Relaxed crystal structures

CrVP2S6 (C2), relaxed in r2SCAN+rVV10:
{"group": "C2", "cell": {"a": 5.951, "b": 10.185, "c": 6.775, "beta": 108}, "sites": [["V", "2a", 0, 0.333, 0], ["Cr", "2a", 0, 0.6756, 0], ["P", "4c", 0.0537, 0.0057, 0.1694], ["S", "4c", 0.7406, 0.0035, 0.2379], ["S", "4c", 0.244, 0.1702, 0.2598], ["S", "4c", 0.2461, 0.8352, 0.2423]]}

Mn4P2S (I-4m2), relaxed in r2SCAN+rVV10:
{"group": "I-4m2", "cell": {"a": 3.957, "c": 16.896}, "sites": [["Mn", "2c", 0, 0.5, 0.25], ["Mn", "2d", 0, 0.5, 0.75], ["Mn", "4f", 0, 0.5, 0.079], ["P", "4e", 0, 0, 0.3318], ["S", "2a", 0, 0, 0]]}

Mn4P2S (R-3m), relaxed in r2SCAN+rVV10:
{"group": "R-3m", "cell": {"a": 3.843, "c": 27.019}, "sites": [["Mn", "6c", 0, 0, 0.1366], ["Mn", "6c", 0, 0, 0.3872], ["P", "6c", 0, 0, 0.2268], ["S", "3a", 0, 0, 0]]}

Mn4CrS5 (I-4), relaxed in r2SCAN+rVV10:
{"group": "I-4", "cell": {"a": 8.957, "c": 5.15}, "sites": [["Cr", "2a", 0, 0, 0], ["Mn", "8g", 0.2062, 0.4072, -0.0049], ["S", "8g", 0.1032, 0.2029, 0.2322], ["S", "2d", 0, 0.5, 0.75]]}

Na3CrP2 (Ibam), relaxed in r2SCAN+rVV10:
{"group": "Ibam", "cell": {"a": 6.68, "b": 13.091, "c": 5.922}, "sites": [["Na", "8j", 0.2995, 0.313, 0], ["Na", "4b", 0.5, 0, 0.25], ["Cr", "4a", 0, 0, 0.25], ["P", "8j", 0.1965, 0.1017, 0]]}

CrRuP4 (P2/m), relaxed in r2SCAN+rVV10:
{"group": "P2/m", "cell": {"a": 5.1, "b": 2.892, "c": 5.963, "beta": 89.49}, "sites": [["Cr", "1a", 0, 0, 0], ["Ru", "1h", 0.5, 0.5, 0.5], ["P", "2m", 0.1646, 0, 0.3782], ["P", "2n", 0.3377, 0.5, 0.8771]]}

CrP4 (C2/c), relaxed in r2SCAN+rVV10:
{"group": "C2/c", "cell": {"a": 5.179, "b": 10.811, "c": 5.879, "beta": 111.04}, "sites": [["Cr", "4e", 0, 0.9314, 0.25], ["P", "8f", 0.2271, 0.4155, 0.8195], ["P", "8f", 0.2731, 0.7743, 0.1891]]}

Cr2AsP3 (Pm), relaxed in r2SCAN:
{"group": "Pm", "cell": {"a": 5.175, "b": 2.986, "c": 6.124, "beta": 89.17}, "sites": [["Cr", "1a", 0, 0, 0.995], ["Cr", "1b", 0.5158, 0.5, 0.5067], ["As", "1a", 0.1673, 0, 0.3788], ["P", "1a", 0.8323, 0, 0.629], ["P", "1b", 0.3416, 0.5, 0.8841], ["P", "1b", 0.6653, 0.5, 0.1179]]}

Cr2AsP3 (P21), relaxed in r2SCAN:
{"group": "P2_1", "cell": {"a": 5.972, "b": 6.12, "c": 5.983, "beta": 120.17}, "sites": [["Cr", "2a", 0.7408, 0.993, 1.0036], ["Cr", "2a", 0.2502, 0.0007, 0.5045], ["As", "2a", 0.8321, 0.3738, 0.9205], ["P", "2a", 0.3315, 0.3813, 0.4163], ["P", "2a", 0.6661, 0.6221, 0.0873], ["P", "2a", 0.1689, 0.6161, 0.5796]]}

Cr2AsP3 (C2/m), relaxed in r2SCAN:
{"group": "C2/m", "cell": {"a": 10.342, "b": 5.965, "c": 7.959, "beta": 129.66}, "sites": [["Cr", "4i", 0.7415, 0, 0.4866], ["Cr", "4e", 0.25, 0.25, 0], ["As", "4i", 0.0163, 0, 0.8648], ["P", "4i", 0.0256, 0.5, 0.8853], ["P", "8j", 0.3607, 0.2474, 0.383]]}

Cr2AsP3 (Pm), relaxed in r2SCAN+rVV10:
{"group": "Pm", "cell": {"a": 5.167, "b": 2.969, "c": 6.106, "beta": 89.15}, "sites": [["Cr", "1a", 0, 0, 0.995], ["Cr", "1b", 0.5156, 0.5, 0.5064], ["As", "1a", 0.1674, 0, 0.3784], ["P", "1a", 0.8322, 0, 0.6293], ["P", "1b", 0.3414, 0.5, 0.8836], ["P", "1b", 0.6653, 0.5, 0.1182]]}
